Relaxed structures from a DFT study of Nb on W's site at the top of the slip by 1/2[11-1] on (112) in W (Im-3m)

They can include metastable forms and reference structures, such as a clean host or a free molecule. Learned potentials proposed many of the starting structures, and made any amorphous part.

A guest at one site (NbW101), relaxed in r2SCAN with the slip held:
102
Lattice="0 -8.9631 0 8.2331 4.4815 0 0.6495 -2.2408 22.1807" pbc="T T T"
W 0.915 -6.723 0.546
W 3.659 -6.722 0.546
W 0.915 -2.24 0.546
W 3.659 -2.241 0.546
W 6.404 -2.241 0.546
W 6.404 2.241 0.546
W 1.829 -4.482 1.838
W 4.574 -4.482 1.838
W 7.318 -4.481 1.838
W 1.83 0 1.839
W 4.574 0 1.839
W 7.318 0 1.838
W 2.744 -6.723 3.131
W 2.744 -2.24 3.131
W 5.488 -2.24 3.13
W 8.234 -2.241 3.131
W 5.488 2.24 3.13
W 8.234 2.241 3.13
W 0.914 -8.963 4.424
W 0.916 -4.482 4.422
W 3.658 -4.482 4.42
W 6.405 -4.482 4.422
W 3.659 0 4.427
W 6.404 0 4.423
W 1.829 -6.724 5.717
W 4.575 -6.722 5.717
W 1.829 -2.239 5.717
W 4.575 -2.241 5.716
W 7.317 -2.244 5.714
W 7.318 2.244 5.714
W 2.746 -4.481 6.99
W 5.477 -4.481 6.988
W 8.231 -4.482 7.006
W 2.747 0 6.999
W 5.497 0 6.992
W 8.234 0 6.993
W 0.909 -6.711 8.296
W 3.664 -6.728 8.294
W 0.909 -2.253 8.296
W 3.663 -2.235 8.295
W 6.405 -2.243 8.292
W 6.404 2.244 8.292
Nb 1.83 -8.964 9.637
W 1.833 -4.482 9.572
W 4.554 -4.481 9.582
W 7.235 -4.482 9.579
W 4.65 0.001 9.582
W 7.342 0 9.591
W 1.564 -6.67 11.122
W 4.297 -6.728 11.095
W 1.565 -2.295 11.123
W 4.294 -2.234 11.096
W 7.065 -2.239 11.095
W 7.068 2.239 11.095
W 2.473 -8.963 12.425
W 2.487 -4.482 12.393
W 5.226 -4.482 12.383
W 7.98 -4.482 12.379
W 5.221 0 12.386
W 7.954 0 12.403
W 0.647 -6.718 13.697
W 3.397 -6.721 13.695
W 6.137 -6.719 13.685
W 0.647 -2.245 13.698
W 3.397 -2.242 13.696
W 6.137 -2.244 13.685
W 1.564 -8.963 14.97
W 1.564 -4.482 14.973
W 4.309 -4.481 14.968
W 7.053 -4.481 14.967
W 4.313 0 14.972
W 7.05 0 14.971
W 2.479 -6.723 16.266
W 5.224 -6.722 16.264
W 2.479 -2.24 16.266
W 5.224 -2.241 16.264
W 7.967 -2.242 16.264
W 7.967 2.242 16.264
W 0.649 -8.963 17.558
W 3.394 -8.963 17.556
W 0.649 -4.481 17.557
W 3.394 -4.481 17.556
W 6.138 -4.482 17.555
W 6.139 0 17.557
W 1.564 -6.722 18.849
W 4.309 -6.722 18.849
W 7.053 -6.723 18.85
W 1.564 -2.241 18.849
W 4.309 -2.241 18.849
W 7.053 -2.241 18.85
W 2.48 -8.963 20.141
W 2.479 -4.481 20.141
W 5.223 -4.482 20.141
W 7.968 -4.481 20.141
W 5.223 0 20.141
W 7.968 0 20.142
W 0.65 -6.722 21.434
W 3.394 -6.722 21.434
W 6.138 -6.722 21.434
W 0.65 -2.241 21.434
W 3.394 -2.241 21.434
W 6.138 -2.241 21.434

A guest at one site (NbW101), relaxed in r2SCAN with the slip held:
102
Lattice="0 -8.9631 0 8.2331 4.4815 0 0.6495 -2.2408 22.1807" pbc="T T T"
W 0.915 -6.722 0.546
W 3.66 -6.722 0.545
W 0.915 -2.241 0.545
W 3.659 -2.241 0.545
W 6.403 -2.241 0.545
W 6.403 2.241 0.546
W 1.83 -4.482 1.838
W 4.573 -4.482 1.838
W 7.319 -4.482 1.837
W 1.83 0 1.838
W 4.573 0.001 1.838
W 7.319 0 1.837
W 2.743 -6.722 3.135
W 2.745 -2.241 3.13
W 5.49 -2.241 3.129
W 8.231 -2.241 3.128
W 5.49 2.241 3.131
W 8.234 2.241 3.131
W 0.915 -8.965 4.422
W 0.915 -4.48 4.422
W 3.661 -4.48 4.422
W 6.402 -4.481 4.421
W 3.661 -0.002 4.421
W 6.402 -0.001 4.42
W 1.834 -6.722 5.705
W 4.574 -6.722 5.719
W 1.832 -2.241 5.715
W 4.571 -2.241 5.715
W 7.315 -2.241 5.718
W 7.317 2.241 5.719
W 2.747 -4.481 6.999
W 5.489 -4.482 6.996
W 8.23 -4.491 6.993
W 2.747 0 6.999
W 5.489 0 6.996
W 8.23 0.01 6.992
Nb 0.902 -6.722 8.326
W 3.681 -6.722 8.302
W 0.917 -2.241 8.296
W 3.667 -2.241 8.293
W 6.382 -2.241 8.298
W 6.406 2.241 8.299
W 1.834 -8.992 9.607
W 1.833 -4.452 9.607
W 4.576 -4.481 9.591
W 7.312 -4.494 9.593
W 4.577 0 9.591
W 7.313 0.013 9.593
W 1.571 -6.722 11.123
W 4.311 -6.722 11.102
W 1.56 -2.241 11.11
W 4.301 -2.241 11.097
W 7.06 -2.241 11.097
W 7.049 2.241 11.108
W 2.48 -8.963 12.398
W 2.48 -4.481 12.398
W 5.223 -4.48 12.389
W 7.966 -4.481 12.39
W 5.224 -0.001 12.389
W 7.967 0 12.39
W 0.649 -6.722 13.691
W 3.397 -6.723 13.693
W 6.138 -6.722 13.692
W 0.649 -2.241 13.693
W 3.393 -2.241 13.689
W 6.137 -2.241 13.686
W 1.564 -8.963 14.969
W 1.564 -4.482 14.969
W 4.31 -4.481 14.969
W 7.052 -4.481 14.968
W 4.309 0 14.969
W 7.052 -0.001 14.968
W 2.479 -6.722 16.263
W 5.224 -6.722 16.263
W 2.479 -2.241 16.263
W 5.223 -2.241 16.261
W 7.967 -2.241 16.261
W 7.968 2.241 16.263
W 0.649 -8.963 17.555
W 3.394 -8.963 17.555
W 0.649 -4.482 17.555
W 3.394 -4.481 17.555
W 6.138 -4.481 17.555
W 6.138 0 17.555
W 1.564 -6.722 18.848
W 4.309 -6.722 18.848
W 7.053 -6.722 18.848
W 1.564 -2.241 18.847
W 4.309 -2.241 18.848
W 7.053 -2.241 18.848
W 2.479 -8.963 20.14
W 2.479 -4.481 20.14
W 5.223 -4.482 20.14
W 7.968 -4.482 20.14
W 5.223 0 20.141
W 7.968 0 20.14
W 0.649 -6.723 21.433
W 3.394 -6.722 21.433
W 6.139 -6.722 21.432
W 0.649 -2.241 21.433
W 3.394 -2.241 21.433
W 6.139 -2.241 21.432

A guest at one site (NbW101), relaxed in r2SCAN with the slip held:
102
Lattice="0 -8.9631 0 8.2331 4.4815 0 0.6495 -2.2408 22.1807" pbc="T T T"
W 0.915 -6.722 0.545
W 3.66 -6.722 0.545
W 0.915 -2.241 0.545
W 3.66 -2.241 0.545
W 6.403 -2.24 0.544
W 6.403 2.24 0.545
W 1.831 -4.481 1.838
W 4.574 -4.482 1.837
W 7.318 -4.482 1.835
W 1.828 0 1.835
W 4.573 0 1.841
W 7.319 0 1.839
W 2.744 -6.72 3.13
W 2.744 -2.243 3.13
W 5.491 -2.243 3.13
W 8.232 -2.241 3.128
W 5.49 2.243 3.13
W 8.232 2.241 3.128
W 0.91 -8.963 4.42
W 0.914 -4.482 4.427
W 3.661 -4.481 4.423
W 6.403 -4.482 4.42
W 3.662 0 4.411
W 6.404 0 4.423
W 1.825 -6.71 5.713
W 4.579 -6.717 5.718
W 1.825 -2.253 5.713
W 4.579 -2.246 5.718
W 7.318 -2.241 5.718
W 7.318 2.241 5.719
W 2.743 -4.482 7.003
W 5.494 -4.481 6.999
W 8.22 -4.482 6.999
Nb 2.746 0 7.005
W 5.503 0 7.001
W 8.227 0 7.001
W 0.909 -6.718 8.308
W 3.663 -6.71 8.311
W 3.664 -2.253 8.312
W 0.909 -2.245 8.308
W 6.405 -2.24 8.304
W 6.405 2.24 8.304
W 1.823 -8.963 9.608
W 1.821 -4.482 9.594
W 4.578 -4.482 9.588
W 7.316 -4.481 9.592
W 4.585 0 9.599
W 7.32 0 9.595
W 1.567 -6.717 11.106
W 4.306 -6.723 11.106
W 1.568 -2.247 11.106
W 4.306 -2.24 11.106
W 7.053 -2.239 11.102
W 7.053 2.239 11.102
W 2.479 -8.963 12.393
W 2.478 -4.481 12.392
W 5.223 -4.481 12.388
W 7.968 -4.482 12.387
W 5.224 0 12.391
W 7.968 0 12.391
W 0.649 -6.722 13.69
W 3.394 -6.722 13.69
W 6.138 -6.722 13.689
W 0.649 -2.241 13.69
W 3.395 -2.241 13.69
W 6.138 -2.241 13.688
W 1.564 -8.963 14.967
W 1.564 -4.482 14.968
W 4.309 -4.482 14.967
W 7.053 -4.482 14.966
W 4.309 0 14.968
W 7.053 0 14.968
W 2.479 -6.722 16.262
W 5.224 -6.722 16.262
W 2.479 -2.241 16.262
W 5.224 -2.241 16.262
W 7.968 -2.241 16.261
W 7.968 2.241 16.262
W 0.649 -8.963 17.554
W 3.394 -8.963 17.554
W 0.649 -4.481 17.554
W 3.394 -4.482 17.554
W 6.138 -4.482 17.554
W 6.138 0 17.554
W 1.564 -6.722 18.847
W 4.309 -6.722 18.847
W 7.053 -6.722 18.847
W 1.565 -2.241 18.847
W 4.309 -2.241 18.847
W 7.053 -2.241 18.847
W 2.479 -8.963 20.139
W 2.479 -4.481 20.139
W 5.223 -4.482 20.139
W 7.968 -4.482 20.139
W 5.223 0 20.139
W 7.968 0 20.139
W 0.65 -6.722 21.433
W 3.394 -6.722 21.433
W 6.138 -6.722 21.432
W 0.649 -2.241 21.432
W 3.394 -2.241 21.433
W 6.139 -2.241 21.432

A guest at one site (NbW101), relaxed in r2SCAN with the slip held:
102
Lattice="0 -8.9631 0 8.2331 4.4815 0 0.6495 -2.2408 22.1807" pbc="T T T"
Nb 0.915 -6.722 0.547
W 3.673 -6.722 0.549
W 0.915 -2.241 0.548
W 3.665 -2.241 0.545
W 6.389 -2.241 0.547
W 6.397 2.241 0.55
W 1.835 -4.468 1.849
W 4.574 -4.481 1.845
W 7.314 -4.485 1.845
W 1.835 -0.013 1.849
W 4.574 0 1.845
W 7.314 0.004 1.845
W 2.749 -6.722 3.143
W 2.745 -2.241 3.135
W 5.488 -2.241 3.138
W 5.489 2.241 3.142
W 8.231 2.241 3.139
W 8.231 -2.241 3.151
W 0.915 -8.965 4.433
W 0.915 -4.479 4.433
W 3.661 -4.482 4.434
W 6.402 -4.483 4.433
W 3.661 0 4.434
W 6.402 0.002 4.433
W 1.831 -6.722 5.729
W 4.574 -6.722 5.729
W 1.829 -2.241 5.725
W 4.573 -2.241 5.725
W 7.319 -2.241 5.723
W 7.318 2.241 5.727
W 2.744 -4.481 7.006
W 5.489 -4.481 7.006
W 8.233 -4.482 7.005
W 2.744 0 7.006
W 5.489 -0.001 7.006
W 8.233 0 7.005
W 0.914 -6.722 8.303
W 3.66 -6.722 8.305
W 0.915 -2.241 8.304
W 3.659 -2.241 8.304
W 6.403 -2.241 8.304
W 6.404 2.241 8.305
W 1.83 -8.963 9.591
W 1.829 -4.482 9.591
W 4.574 -4.482 9.592
W 7.319 -4.482 9.591
W 4.574 0 9.592
W 7.318 0 9.592
W 1.564 -6.722 11.099
W 4.308 -6.722 11.099
W 1.564 -2.241 11.098
W 4.309 -2.241 11.099
W 7.053 -2.241 11.099
W 7.053 2.241 11.099
W 2.479 -8.963 12.385
W 2.479 -4.481 12.386
W 5.223 -4.481 12.386
W 7.968 -4.482 12.386
W 5.223 0 12.386
W 7.968 0 12.386
W 0.65 -6.722 13.684
W 3.394 -6.722 13.684
W 6.138 -6.722 13.684
W 0.65 -2.241 13.684
W 3.394 -2.241 13.684
W 6.138 -2.241 13.684
W 1.565 -8.963 14.964
W 1.564 -4.482 14.963
W 4.309 -4.481 14.963
W 7.053 -4.481 14.963
W 4.309 0 14.963
W 7.053 0 14.963
W 2.479 -6.722 16.258
W 5.223 -6.723 16.257
W 2.479 -2.241 16.257
W 5.223 -2.24 16.257
W 7.968 -2.241 16.257
W 7.968 2.241 16.257
W 0.648 -8.963 17.547
W 3.394 -4.482 17.549
W 6.138 -4.482 17.547
W 3.393 -8.963 17.553
W 0.65 -4.482 17.551
W 6.139 0 17.552
W 1.564 -6.72 18.842
W 4.311 -6.721 18.842
W 7.052 -6.722 18.841
W 1.564 -2.243 18.842
W 4.311 -2.243 18.842
W 7.051 -2.241 18.841
W 2.482 -8.963 20.124
W 2.482 -4.482 20.136
W 5.223 -4.482 20.133
W 7.963 -4.482 20.133
W 5.224 0 20.137
W 7.967 0 20.141
W 0.645 -6.709 21.426
W 3.399 -6.718 21.43
W 6.138 -6.723 21.431
W 0.645 -2.254 21.426
W 3.399 -2.245 21.43
W 6.138 -2.241 21.431

A guest at one site (NbW101), relaxed in r2SCAN with the slip held:
102
Lattice="0 -8.9631 0 8.2331 4.4815 0 0.6495 -2.2408 22.1807" pbc="T T T"
W 0.92 -6.735 0.556
W 3.659 -6.722 0.551
W 0.92 -2.228 0.555
W 3.659 -2.241 0.551
W 6.399 -2.245 0.552
W 6.399 2.245 0.552
W 1.834 -4.482 1.849
W 4.574 -4.481 1.848
W 7.316 -4.482 1.846
W 1.83 0 1.841
W 4.573 0 1.844
W 7.316 0 1.857
W 2.746 -6.722 3.141
W 2.746 -2.241 3.141
W 5.487 -2.242 3.14
W 8.233 -2.243 3.14
W 5.487 2.242 3.14
W 8.233 2.243 3.14
W 0.914 -8.963 4.431
W 0.916 -4.481 4.434
W 3.66 -4.482 4.434
W 6.403 -4.482 4.432
W 3.658 0 4.43
W 6.404 0 4.429
W 1.83 -6.723 5.726
W 4.574 -6.723 5.726
W 1.829 -2.241 5.726
W 4.574 -2.24 5.726
W 7.318 -2.241 5.725
W 7.318 2.241 5.725
W 2.745 -4.482 7.005
W 5.489 -4.482 7.005
W 8.233 -4.482 7.005
W 2.745 0 7.005
W 5.488 0 7.005
W 8.232 0 7.004
W 0.915 -6.722 8.303
W 3.659 -6.722 8.304
W 0.915 -2.241 8.303
W 3.659 -2.241 8.304
W 6.404 -2.241 8.304
W 6.404 2.241 8.304
W 1.829 -8.963 9.59
W 1.829 -4.481 9.59
W 4.574 -4.482 9.59
W 7.318 -4.482 9.59
W 4.574 0 9.59
W 7.318 0 9.591
W 1.564 -6.722 11.097
W 4.308 -6.722 11.098
W 1.564 -2.241 11.098
W 4.309 -2.241 11.098
W 7.053 -2.241 11.098
W 7.053 2.241 11.098
W 2.479 -8.963 12.385
W 2.479 -4.481 12.385
W 5.223 -4.481 12.384
W 7.968 -4.481 12.385
W 5.223 0 12.384
W 7.968 0 12.385
W 0.65 -6.722 13.684
W 3.394 -6.722 13.683
W 6.138 -6.722 13.684
W 0.649 -2.241 13.684
W 3.394 -2.241 13.683
W 6.138 -2.241 13.683
W 1.565 -8.963 14.963
W 1.565 -4.482 14.963
W 4.308 -4.482 14.962
W 7.053 -4.482 14.962
W 4.308 0.001 14.962
W 7.053 0 14.962
W 2.479 -6.722 16.26
W 5.224 -6.722 16.258
W 2.48 -2.241 16.256
W 5.223 -2.241 16.254
W 7.967 -2.241 16.254
W 7.968 2.241 16.257
W 0.649 -8.965 17.549
W 3.396 -8.965 17.548
W 0.649 -4.479 17.548
W 3.396 -4.48 17.549
W 6.137 -4.481 17.547
W 6.137 0 17.547
W 1.567 -6.722 18.831
W 4.31 -6.722 18.844
W 7.052 -6.722 18.847
W 1.567 -2.241 18.843
W 4.308 -2.241 18.84
W 7.048 -2.241 18.839
W 2.484 -8.967 20.136
W 2.484 -4.477 20.137
W 5.223 -4.482 20.137
W 7.963 -4.495 20.133
W 5.224 0 20.137
W 7.963 0.013 20.133
Nb 0.649 -6.722 21.434
W 3.408 -6.722 21.435
W 6.132 -6.722 21.437
W 0.649 -2.241 21.434
W 3.4 -2.241 21.432
W 6.124 -2.241 21.434
